Relaxed structures from a DFT study of a Si vacancy near the interface of SiO2 on Si(001) under 1.5% biaxial tension

They can include metastable forms and reference structures, such as a clean host or a free molecule. Learned potentials proposed many of the starting structures, and made any amorphous part.

A periodic cell (H6O69Si132, charge -2), relaxed in r2SCAN:
207
Lattice="11.0519 0 0 0 11.0519 0 0.5807 0.1501 29.684" pbc="T T T"
O 2.893 8.281 0.178
O 8.48 2.699 0.282
Si 4.512 4.15 0.697
Si 1.737 7.18 0.654
Si 4.021 9.409 0.67
Si 1.362 1.249 0.769
Si 7.392 1.559 0.811
Si 7.642 7.455 0.818
Si 9.352 9.212 0.781
Si 9.595 3.775 0.887
Si 2.918 5.477 1.885
Si 8.489 5.541 2.022
Si 0.16 8.295 2.018
Si 5.718 8.298 1.955
Si 2.918 11.026 2.021
Si 5.802 2.766 2.094
Si 8.459 10.97 2.109
Si 0.077 2.603 2.195
Si 1.553 4.102 3.314
Si 4.352 6.839 3.287
Si 4.349 1.346 3.371
Si 9.902 6.855 3.391
Si 1.562 9.657 3.413
Si 6.995 9.669 3.426
Si 9.814 1.234 3.533
Si 7.13 4.14 3.459
Si 2.94 2.737 4.683
Si 0.212 5.471 4.715
Si 5.687 5.503 4.721
Si 8.449 8.249 4.705
Si 3.026 8.252 4.712
Si 8.441 2.65 4.832
Si 0.19 10.97 4.812
Si 5.686 11.029 4.815
Si 1.613 6.862 6.021
Si 1.58 1.347 6.067
Si 4.321 4.101 6.052
Si 9.875 4.072 6.051
Si 7.057 6.879 6.07
Si 9.824 9.617 6.103
Si 4.427 9.593 6.204
Si 7.093 1.224 6.252
Si 8.465 5.471 7.331
Si 0.192 8.225 7.337
Si 0.179 2.721 7.41
Si 5.672 2.717 7.422
Si 2.942 5.498 7.395
Si 2.955 11.028 7.413
Si 5.918 8.262 7.65
Si 8.447 10.782 7.678
Si 9.718 6.987 8.633
Si 9.804 1.363 8.73
Si 7.052 4.148 8.715
Si 1.481 4.186 8.717
Si 4.3 6.913 8.723
Si 1.504 9.665 8.704
Si 4.258 1.404 8.779
Si 8.091 8.628 9.407
Si 5.708 11.034 9.939
Si 11.104 5.591 10.007
Si 2.868 2.816 10.057
Si 8.391 2.756 10.075
Si 5.667 5.538 10.058
Si 2.902 8.333 10.057
Si 11.182 11.052 10.064
Si 9.584 9.659 11.138
Si 7.045 7.106 11.176
Si 1.469 6.934 11.344
Si 4.242 9.84 11.346
Si 1.508 1.412 11.383
Si 6.875 1.434 11.369
Si 4.272 4.184 11.402
Si 9.764 4.202 11.377
Si 8.371 5.664 12.648
Si 11.003 8.284 12.559
Si 5.618 8.398 12.579
Si 8.286 11.048 12.572
Si 11.173 2.798 12.674
Si 2.898 5.586 12.701
Si 2.847 0.071 12.793
Si 5.609 2.859 12.826
Si 9.685 1.37 13.838
Si 1.345 9.631 13.901
Si 1.542 4.163 14.019
Si 4.295 7.062 13.976
Si 6.944 9.711 14.017
Si 7.018 4.319 14.105
Si 9.752 6.95 14.091
Si 4.221 1.479 14.209
Si 10.969 10.966 15.168
Si 8.449 2.777 15.271
Si 2.78 8.342 15.277
Si 11.21 5.511 15.352
Si 5.774 5.9 15.432
Si 8.332 8.373 15.406
Si 5.629 11.096 15.458
Si 3.038 3.077 15.555
O 0.994 0.914 15.913
Si 10.209 3.73 16.53
Si 4.207 4.768 16.645
Si 1.753 6.699 16.643
Si 4.034 9.78 16.649
Si 7.333 1.225 16.669
Si 9.457 9.967 16.665
Si 0.771 2.086 17.003
O 2.284 2.69 17.026
Si 6.968 7.286 17.002
O 8.418 0.093 17.21
O 2.984 5.747 17.204
H 3.157 10.706 17.427
O 6.799 2.115 17.95
O 5.02 4.136 17.928
H 9.805 4.106 17.904
O 0.985 7.355 17.94
O 10.059 9.18 17.996
Si 5.445 8.684 18.131
O 11.346 1.32 18.357
Si 6.347 3.521 18.61
O 7.586 4.585 18.648
O 9.618 6.603 18.701
Si 10.687 7.84 18.674
Si 8.039 6.155 18.865
O 6.055 9.974 18.992
O 4.889 7.657 19.316
Si 11.097 1.26 19.938
O 5.905 3.191 20.125
O 11.134 8.28 20.179
O 9.504 1.193 20.305
O 0.72 2.59 20.546
O 7.812 6.392 20.487
Si 5.777 10.546 20.48
O 0.688 10.923 20.512
O 4.82 0.795 20.551
O 3.335 2.914 20.812
Si 4.692 7.799 20.917
Si 4.832 2.357 20.986
O 1.739 4.994 21.131
Si 11.082 9.576 21.141
O 7.194 11.007 21.095
O 3.169 7.349 21.256
O 5.04 9.346 21.314
Si 8.74 0.251 21.392
Si 1.876 3.368 21.355
O 9.519 9.886 21.461
O 5.653 6.832 21.79
Si 7.134 6.2 21.947
Si 2.441 6.137 22.045
O 7.072 4.639 22.424
O 5.353 2.549 22.514
O 0.802 9.247 22.521
O 8.842 0.994 22.816
O 1.624 2.936 22.889
O 3.575 5.324 22.87
O 1.398 6.76 23.11
O 7.901 7.023 23.125
Si 6.318 3.538 23.362
H 2.08 3.391 23.606
Si 0.718 8.116 23.672
O 10.239 7.791 24.009
O 7.324 2.593 24.215
Si 8.225 1.239 24.278
O 5.413 4.367 24.421
Si 4.024 5.181 24.405
Si 8.78 7.308 24.457
O 7.353 10.966 24.7
O 1.451 8.636 25.004
O 2.818 4.311 25.072
O 4.204 6.644 25.054
O 9.487 1.502 25.263
O 8.917 5.916 25.295
O 8.155 8.509 25.374
O 5.629 8.893 25.479
H 2.932 10.623 25.506
Si 7.056 9.678 25.668
O 0.839 2.726 25.906
Si 2.252 9.484 26.133
Si 4.71 7.723 26.159
Si 10.388 2.259 26.376
Si 2.119 3.614 26.363
O 9.597 3.652 26.714
Si 9.179 5.232 26.749
O 3.39 8.47 26.752
O 3.251 2.68 27.039
O 5.472 4.154 27.145
O 5.561 6.851 27.246
O 1.204 10.061 27.231
O 7.058 10.318 27.161
O 1.689 4.812 27.342
O 10.618 1.147 27.547
O 5.473 1.433 27.483
O 7.783 5.37 27.55
O 10.398 6.065 27.451
Si 4.705 2.839 27.741
Si 6.194 5.457 27.826
Si 6.273 0.214 28.23
Si 0.637 5.562 28.318
Si 11.3 10.887 28.264
O 10.198 9.864 28.882
O 1.458 6.762 29.025
O 5.226 10.314 29.017
H 7.947 7.364 29.062
O 7.359 0.927 29.182
O 4.538 3.158 29.315
O 11.117 4.461 29.337
O 5.936 5.371 29.424
O 1.1 0.316 29.539
H 2.509 2.342 29.482

A periodic cell (H6O69Si132, charge -2), relaxed in r2SCAN:
207
Lattice="11.0519 0 0 0 11.0519 0 0.5807 0.1501 29.684" pbc="T T T"
O 2.883 8.354 0.183
O 8.473 2.782 0.287
Si 4.5 4.222 0.694
Si 1.726 7.251 0.653
Si 4.008 9.485 0.675
Si 1.35 1.333 0.752
Si 7.385 1.641 0.814
Si 7.629 7.556 0.815
Si 9.344 9.304 0.786
Si 9.588 3.856 0.893
Si 2.911 5.551 1.896
Si 2.897 0.061 2.012
Si 8.488 5.648 2.005
Si 0.143 8.375 2.008
Si 5.705 8.383 1.967
Si 8.46 0.019 2.123
Si 5.8 2.865 2.096
Si 0.076 2.684 2.198
Si 4.329 1.444 3.348
Si 1.54 4.188 3.336
Si 4.337 6.925 3.304
Si 7.123 4.281 3.436
Si 9.901 6.941 3.4
Si 1.522 9.747 3.397
Si 6.992 9.761 3.424
Si 9.805 1.35 3.559
Si 2.932 2.82 4.692
Si 0.209 5.572 4.749
Si 2.96 8.332 4.689
Si 8.446 8.341 4.708
Si 5.671 0.092 4.774
Si 8.464 2.862 4.809
Si 5.693 5.612 4.756
Si 0.166 11.051 4.831
Si 1.553 1.437 6.074
Si 7.074 1.455 6.119
Si 4.308 4.201 6.06
Si 9.866 4.252 6.147
Si 1.575 6.971 6.082
Si 7.086 6.99 6.114
Si 4.333 9.715 6.101
Si 9.807 9.682 6.132
Si 0.164 2.798 7.432
Si 5.689 2.842 7.422
Si 2.949 5.584 7.424
Si 2.908 11.084 7.406
Si 8.447 0.049 7.474
Si 8.493 5.679 7.517
Si 0.166 8.32 7.459
Si 5.766 8.386 7.504
Si 4.283 1.441 8.706
Si 1.558 4.175 8.739
Si 9.884 1.389 8.804
Si 7.093 4.216 8.765
Si 4.333 6.972 8.779
Si 1.496 9.761 8.778
Si 9.841 7.108 8.966
Si 7.188 9.718 8.95
Si 5.62 0.065 10.05
Si 2.943 2.801 10.081
Si 8.429 2.77 10.094
Si 11.21 5.521 10.072
Si 5.755 5.615 10.118
Si 2.871 8.324 10.083
Si 11.088 10.954 10.216
Si 8.764 8.682 10.684
Si 1.538 1.353 11.317
Si 6.981 1.4 11.424
Si 9.822 4.147 11.433
Si 4.351 4.179 11.404
Si 1.524 6.87 11.424
Si 4.249 9.73 11.409
Si 7.156 7.008 11.458
Si 8.312 10.731 12.348
Si 10.892 8.174 12.44
Si 11.213 2.679 12.669
Si 2.94 5.497 12.741
Si 5.618 8.304 12.694
Si 5.626 2.784 12.83
Si 8.423 5.505 12.805
Si 2.828 11.057 12.784
Si 9.707 1.118 13.674
Si 1.301 9.484 13.811
Si 1.554 4.069 14.034
Si 4.296 6.951 14.048
Si 6.975 9.654 14.029
Si 9.823 6.859 14.138
Si 4.231 1.393 14.2
Si 7.055 4.153 14.17
Si 10.985 10.829 15.123
Si 8.497 2.538 15.176
Si 2.736 8.24 15.274
Si 11.228 5.397 15.403
Si 8.355 8.279 15.404
Si 5.811 5.785 15.469
Si 5.639 11.017 15.468
Si 3.06 2.991 15.553
O 0.996 0.798 15.863
Si 10.209 3.56 16.467
Si 4.009 9.696 16.619
Si 7.372 1.109 16.669
Si 4.231 4.667 16.673
Si 1.768 6.589 16.687
Si 9.483 9.859 16.658
Si 0.788 1.959 16.968
O 2.302 2.561 17.005
Si 6.984 7.219 17.012
O 3.021 5.658 17.235
O 8.442 11.024 17.23
H 3.152 10.625 17.417
H 9.688 3.883 17.816
O 6.885 2.059 17.928
O 5.044 4.022 17.951
O 1.027 7.247 18
O 10.109 9.085 17.986
Si 5.431 8.624 18.111
O 11.384 1.21 18.34
Si 6.397 3.441 18.612
O 7.607 4.535 18.669
O 9.646 6.519 18.719
Si 10.717 7.755 18.696
Si 8.059 6.104 18.875
O 6.023 9.93 18.966
O 4.874 7.609 19.307
Si 11.131 1.198 19.919
O 5.973 3.094 20.13
O 11.131 8.222 20.205
O 9.536 1.151 20.288
O 0.765 2.533 20.513
O 7.82 6.376 20.492
Si 5.78 10.501 20.461
O 0.712 10.867 20.517
O 4.821 0.748 20.572
O 3.375 2.906 20.784
Si 4.682 7.763 20.905
Si 4.857 2.315 20.986
O 7.212 10.961 21.047
O 1.742 4.956 21.13
Si 11.091 9.531 21.151
Si 1.906 3.329 21.328
O 3.154 7.328 21.252
O 5.051 9.303 21.304
Si 8.75 0.224 21.371
O 9.533 9.862 21.478
O 5.64 6.793 21.778
Si 7.129 6.188 21.944
Si 2.43 6.111 22.04
O 7.076 4.628 22.423
O 5.353 2.535 22.52
O 0.812 9.216 22.534
O 8.821 0.993 22.785
O 1.668 2.883 22.865
O 3.576 5.316 22.865
O 1.385 6.725 23.112
O 7.871 7.028 23.13
Si 6.315 3.534 23.359
H 2.103 3.363 23.577
Si 0.708 8.083 23.678
O 10.222 7.774 23.998
O 7.33 2.602 24.215
Si 8.239 1.256 24.257
O 5.413 4.369 24.418
Si 4.035 5.2 24.397
Si 8.758 7.317 24.456
O 7.377 10.987 24.707
O 4.233 6.671 25.03
O 1.422 8.595 25.027
O 2.822 4.355 25.08
O 9.515 1.541 25.22
O 8.887 5.929 25.301
O 8.15 8.526 25.378
O 5.63 8.94 25.477
H 2.891 10.612 25.453
Si 7.063 9.708 25.675
O 0.844 2.78 25.902
Si 4.716 7.756 26.14
Si 2.233 9.482 26.119
Si 10.393 2.299 26.352
Si 2.125 3.661 26.367
O 9.589 3.678 26.712
O 3.39 8.489 26.737
Si 9.175 5.259 26.753
O 3.255 2.725 27.046
O 5.478 4.204 27.148
O 5.577 6.896 27.23
O 1.206 10.084 27.227
O 7.059 10.36 27.168
O 1.7 4.856 27.355
O 10.402 6.098 27.436
O 10.618 1.181 27.517
O 5.483 1.488 27.486
O 7.793 5.407 27.58
Si 4.709 2.891 27.745
Si 6.199 5.508 27.826
Si 6.28 0.268 28.232
Si 11.308 10.936 28.247
Si 0.642 5.616 28.314
O 10.197 9.934 28.884
O 1.455 6.823 29.022
O 5.225 10.379 29.025
H 7.93 7.465 29.059
O 7.359 0.988 29.193
O 4.541 3.216 29.319
O 11.118 4.528 29.346
O 5.918 5.445 29.422
O 1.11 0.391 29.511
H 2.489 2.44 29.475

A periodic cell (H6O69Si132, charge -2), relaxed in r2SCAN:
207
Lattice="11.0519 0 0 0 11.0519 0 0.5807 0.1501 29.684" pbc="T T T"
O 2.822 8.356 0.181
O 8.416 2.78 0.281
Si 4.438 4.218 0.698
Si 1.665 7.254 0.654
Si 3.947 9.486 0.672
Si 1.288 1.332 0.758
Si 7.328 1.641 0.812
Si 7.551 7.559 0.802
Si 9.271 9.303 0.771
Si 9.53 3.857 0.888
Si 2.843 5.55 1.897
Si 2.833 0.061 2.009
Si 8.417 5.654 1.987
Si 0.062 8.374 1.994
Si 5.63 8.379 1.972
Si 8.398 0.018 2.124
Si 5.739 2.862 2.092
Si 11.061 2.683 2.203
Si 4.265 1.442 3.337
Si 1.468 4.191 3.341
Si 4.243 6.93 3.316
Si 7.051 4.299 3.42
Si 9.829 6.935 3.395
Si 1.424 9.755 3.377
Si 6.93 9.752 3.418
Si 9.73 1.363 3.57
Si 2.869 2.821 4.682
Si 2.817 8.329 4.682
Si 8.38 8.331 4.711
Si 5.598 0.081 4.752
Si 8.384 2.894 4.804
Si 0.126 5.567 4.763
Si 5.621 5.621 4.75
Si 11.138 11.05 4.836
Si 4.22 9.699 6.035
Si 1.483 1.448 6.063
Si 7.001 1.462 6.075
Si 4.233 4.21 6.051
Si 1.435 6.979 6.132
Si 7.011 6.99 6.119
Si 9.734 9.676 6.143
Si 9.772 4.282 6.182
Si 2.864 0.043 7.368
Si 5.62 2.829 7.387
Si 11.151 2.812 7.43
Si 2.867 5.591 7.417
Si 5.65 8.415 7.428
Si 8.317 11.075 7.43
Si 8.416 5.733 7.595
Si 11.023 8.281 7.574
Si 9.788 1.364 8.741
Si 4.221 1.45 8.695
Si 7.043 4.166 8.727
Si 4.312 6.941 8.741
Si 1.51 9.683 8.7
Si 1.451 4.228 8.754
Si 7.092 9.639 8.848
Si 9.518 7.261 9.328
Si 5.612 0.05 9.96
Si 2.87 2.81 10.06
Si 8.422 2.762 10.08
Si 5.703 5.531 10.084
Si 11.107 5.599 10.125
Si 2.894 8.301 10.065
Si 11.194 11.01 10.066
Si 9.815 9.325 11.024
Si 7.329 6.879 11.14
Si 1.58 1.327 11.371
Si 7.007 1.336 11.365
Si 4.348 4.104 11.389
Si 9.857 4.091 11.446
Si 1.59 6.826 11.418
Si 4.322 9.699 11.358
Si 8.411 10.788 12.422
Si 5.822 8.248 12.485
Si 11.172 8.174 12.635
Si 11.267 2.666 12.701
Si 3.021 5.47 12.738
Si 8.452 5.481 12.737
Si 5.693 2.745 12.803
Si 2.943 11.028 12.782
Si 9.777 1.156 13.758
Si 4.456 6.954 13.941
Si 1.496 9.518 13.946
Si 1.621 4.067 14.042
Si 7.054 9.59 13.969
Si 7.112 4.146 14.15
Si 9.848 6.838 14.112
Si 4.306 1.387 14.197
Si 8.561 2.581 15.224
Si 11.072 10.835 15.17
Si 2.93 8.213 15.28
Si 11.295 5.419 15.383
Si 5.876 5.779 15.441
Si 8.418 8.266 15.401
Si 5.744 10.998 15.411
Si 3.121 2.978 15.563
O 1.049 0.836 15.903
Si 10.28 3.612 16.498
Si 4.153 9.694 16.615
Si 7.442 1.106 16.665
Si 4.294 4.667 16.654
Si 1.851 6.596 16.671
Si 9.547 9.847 16.664
Si 0.846 1.999 17.003
O 2.37 2.577 17.031
Si 7.054 7.191 17.012
O 3.074 5.636 17.233
O 8.507 11.016 17.225
H 3.263 10.636 17.357
O 6.915 2.028 17.929
O 5.123 4.033 17.925
H 9.789 3.954 17.852
O 1.086 7.261 17.971
O 10.145 9.063 17.994
Si 5.525 8.618 18.128
O 0.359 1.24 18.358
Si 6.451 3.424 18.607
O 7.676 4.503 18.677
O 9.712 6.499 18.737
Si 10.778 7.741 18.695
Si 8.123 6.076 18.88
O 6.12 9.912 18.997
O 4.912 7.613 19.301
Si 11.147 1.208 19.938
O 5.999 3.085 20.117
O 11.196 8.216 20.199
O 9.551 1.155 20.302
O 4.841 0.742 20.546
O 0.775 2.541 20.537
O 7.853 6.357 20.489
Si 5.812 10.501 20.474
O 0.728 10.871 20.522
O 3.392 2.906 20.746
Si 4.704 7.762 20.899
Si 4.871 2.311 20.964
O 1.762 4.957 21.133
Si 11.11 9.527 21.143
O 7.222 10.983 21.093
O 3.175 7.326 21.242
Si 1.936 3.331 21.329
O 5.066 9.303 21.303
Si 8.772 0.215 21.381
O 9.54 9.841 21.433
O 5.662 6.789 21.763
Si 7.148 6.181 21.939
Si 2.446 6.118 22.041
O 7.08 4.623 22.421
O 5.347 2.537 22.502
O 0.798 9.221 22.546
O 8.872 0.953 22.81
O 1.73 2.873 22.864
O 3.589 5.322 22.869
O 1.397 6.738 23.105
O 7.884 7.027 23.121
Si 6.312 3.527 23.349
H 2.149 3.36 23.582
Si 0.705 8.082 23.686
O 10.224 7.753 24.017
O 7.331 2.583 24.185
Si 8.236 1.236 24.258
O 5.41 4.353 24.416
Si 4.033 5.19 24.405
Si 8.75 7.313 24.462
O 7.355 10.977 24.699
O 4.221 6.659 25.043
O 1.417 8.6 25.032
O 2.811 4.349 25.078
O 9.489 1.525 25.244
O 8.849 5.924 25.307
O 8.137 8.528 25.374
O 5.612 8.926 25.472
H 2.869 10.622 25.484
Si 7.04 9.702 25.673
O 0.81 2.785 25.886
Si 4.698 7.751 26.149
Si 2.214 9.483 26.137
Si 10.369 2.298 26.361
Si 2.09 3.663 26.36
O 9.56 3.675 26.716
O 3.374 8.488 26.744
Si 9.134 5.252 26.76
O 3.208 2.72 27.044
O 5.428 4.202 27.151
O 5.555 6.895 27.241
O 1.175 10.073 27.243
O 7.018 10.36 27.163
O 1.652 4.858 27.342
O 10.356 6.098 27.441
O 10.609 1.189 27.528
O 5.434 1.484 27.486
O 7.752 5.385 27.586
Si 4.66 2.887 27.748
Si 6.159 5.498 27.836
Si 6.232 0.263 28.23
Si 0.597 5.61 28.314
Si 11.269 10.927 28.256
O 10.138 9.935 28.87
O 1.409 6.819 29.017
H 7.843 7.472 29.046
O 5.177 10.371 29.02
O 7.309 0.983 29.19
O 4.479 3.213 29.319
O 11.073 4.52 29.343
O 5.867 5.435 29.428
O 1.056 0.368 29.535
H 2.411 2.435 29.465

A periodic cell (H6O69Si132, charge -1, net moment 1 μB), relaxed in r2SCAN:
207
Lattice="11.0519 0 0 0 11.0519 0 0.5807 0.1501 29.684" pbc="T T T"
O 2.882 8.293 0.177
O 8.471 2.714 0.28
Si 1.725 7.191 0.642
Si 4.502 4.157 0.682
Si 4.009 9.422 0.659
Si 1.353 1.258 0.753
Si 7.382 1.573 0.799
Si 7.629 7.47 0.803
Si 9.34 9.224 0.767
Si 9.588 3.789 0.877
Si 2.908 5.486 1.871
Si 5.707 8.311 1.942
Si 8.478 5.56 2.006
Si 0.145 8.306 2.006
Si 2.905 11.038 2.012
Si 5.792 2.78 2.084
Si 8.449 10.983 2.097
Si 0.07 2.614 2.182
Si 1.543 4.113 3.3
Si 4.338 6.852 3.27
Si 4.341 1.356 3.355
Si 7.119 4.165 3.44
Si 9.888 6.871 3.383
Si 1.542 9.671 3.401
Si 6.984 9.682 3.412
Si 9.803 1.247 3.517
Si 2.932 2.747 4.664
Si 0.201 5.483 4.7
Si 5.677 5.526 4.709
Si 3.004 8.261 4.69
Si 8.432 8.268 4.699
Si 8.436 2.679 4.802
Si 0.167 10.98 4.806
Si 5.676 11.042 4.801
Si 1.563 1.362 6.045
Si 4.305 4.123 6.028
Si 9.865 4.09 6.038
Si 1.592 6.879 6.009
Si 7.044 6.901 6.068
Si 9.792 9.638 6.106
Si 7.089 1.262 6.212
Si 4.406 9.599 6.174
Si 8.453 5.483 7.323
Si 0.172 8.241 7.331
Si 0.178 2.74 7.395
Si 5.679 2.752 7.387
Si 2.923 5.505 7.379
Si 2.925 11.019 7.379
Si 5.865 8.258 7.636
Si 8.439 10.857 7.657
Si 9.735 6.964 8.637
Si 4.219 1.444 8.692
Si 9.819 1.384 8.718
Si 1.485 4.186 8.705
Si 7.049 4.16 8.711
Si 4.283 6.897 8.715
Si 1.492 9.667 8.699
Si 8.139 8.543 9.524
Si 11.12 5.577 10.016
Si 2.879 8.308 10.038
Si 5.538 0.15 10.091
Si 2.865 2.818 10.061
Si 8.416 2.781 10.057
Si 5.662 5.537 10.055
Si 11.176 11.052 10.057
Si 7.052 7.064 11.213
Si 9.614 9.646 11.167
Si 1.514 1.396 11.38
Si 6.954 1.465 11.404
Si 4.283 4.174 11.402
Si 9.782 4.196 11.39
Si 1.476 6.916 11.357
Si 4.215 9.76 11.376
Si 11.023 8.265 12.582
Si 5.64 8.371 12.607
Si 8.31 11.025 12.597
Si 11.189 2.784 12.681
Si 2.909 5.569 12.711
Si 8.391 5.641 12.675
Si 2.853 0.065 12.801
Si 5.617 2.854 12.838
Si 9.704 1.359 13.852
Si 1.366 9.612 13.916
Si 1.55 4.151 14.03
Si 4.303 7.039 13.993
Si 6.954 9.701 14.037
Si 7.039 4.302 14.126
Si 9.765 6.939 14.113
Si 4.237 1.464 14.216
Si 10.988 10.953 15.179
Si 8.469 2.762 15.289
Si 2.796 8.325 15.295
Si 11.224 5.497 15.369
Si 5.786 5.884 15.445
Si 8.341 8.36 15.422
Si 5.639 11.086 15.473
Si 3.049 3.066 15.562
O 1.011 0.91 15.909
Si 10.228 3.717 16.548
Si 7.348 1.212 16.684
Si 4.221 4.75 16.66
Si 1.765 6.684 16.663
Si 4.043 9.771 16.661
Si 9.474 9.951 16.677
Si 0.788 2.069 17.017
O 2.303 2.673 17.029
Si 6.978 7.271 17.016
O 2.998 5.731 17.21
O 8.436 11.132 17.211
H 3.158 10.7 17.422
O 5.038 4.114 17.93
H 9.817 4.095 17.918
O 6.818 2.101 17.959
O 0.997 7.34 17.953
O 10.077 9.163 17.999
Si 5.452 8.675 18.145
O 11.357 1.292 18.357
Si 6.364 3.507 18.625
O 7.601 4.573 18.646
O 9.629 6.592 18.705
Si 10.7 7.827 18.693
Si 8.053 6.14 18.88
O 6.065 9.967 18.991
O 4.891 7.647 19.317
Si 11.108 1.249 19.944
O 5.919 3.181 20.135
O 11.143 8.272 20.19
O 9.514 1.185 20.303
O 4.828 0.79 20.546
O 0.733 2.587 20.528
O 7.815 6.384 20.491
Si 5.785 10.541 20.483
O 0.7 10.914 20.519
O 3.344 2.912 20.801
Si 4.691 7.793 20.922
Si 4.837 2.35 20.992
O 1.745 4.99 21.123
O 7.204 11.001 21.09
Si 11.091 9.571 21.155
Si 1.885 3.365 21.347
O 3.167 7.348 21.254
O 5.045 9.34 21.309
Si 8.748 0.248 21.395
O 9.527 9.882 21.465
O 5.654 6.825 21.787
Si 2.44 6.133 22.044
Si 7.134 6.195 21.954
O 7.071 4.634 22.426
O 5.352 2.543 22.519
O 0.809 9.242 22.533
O 8.845 0.995 22.815
O 1.631 2.926 22.878
O 3.578 5.322 22.866
O 1.394 6.751 23.108
O 7.898 7.025 23.125
Si 6.317 3.535 23.367
H 2.079 3.382 23.599
Si 0.718 8.106 23.68
O 10.237 7.785 24.009
O 7.325 2.592 24.218
Si 8.226 1.239 24.278
O 5.411 4.367 24.422
Si 4.023 5.183 24.402
Si 8.777 7.308 24.459
O 7.355 10.966 24.698
O 1.449 8.618 25.015
O 2.814 4.316 25.067
O 4.205 6.646 25.051
O 9.487 1.501 25.263
O 8.907 5.913 25.293
O 8.154 8.509 25.376
O 5.628 8.897 25.472
H 2.922 10.62 25.495
Si 7.054 9.678 25.664
O 0.834 2.734 25.9
Si 2.251 9.481 26.131
Si 4.709 7.728 26.154
Si 10.387 2.264 26.372
Si 2.115 3.62 26.356
O 9.593 3.653 26.718
Si 9.172 5.232 26.746
O 3.393 8.475 26.754
O 3.244 2.686 27.037
O 5.466 4.162 27.142
O 5.562 6.858 27.243
O 1.205 10.062 27.232
O 7.052 10.32 27.159
O 1.687 4.818 27.339
O 10.39 6.07 27.447
O 10.62 1.155 27.547
O 5.47 1.441 27.473
O 7.78 5.372 27.556
Si 4.699 2.845 27.731
Si 6.191 5.464 27.819
Si 6.267 0.222 28.218
Si 0.633 5.57 28.307
Si 11.299 10.892 28.255
O 10.19 9.872 28.874
O 1.449 6.774 29.018
H 7.932 7.375 29.049
O 5.216 10.329 29.015
O 7.349 0.936 29.178
O 4.533 3.159 29.31
O 11.117 4.475 29.338
O 5.928 5.38 29.421
O 1.092 0.314 29.541
H 2.498 2.35 29.466
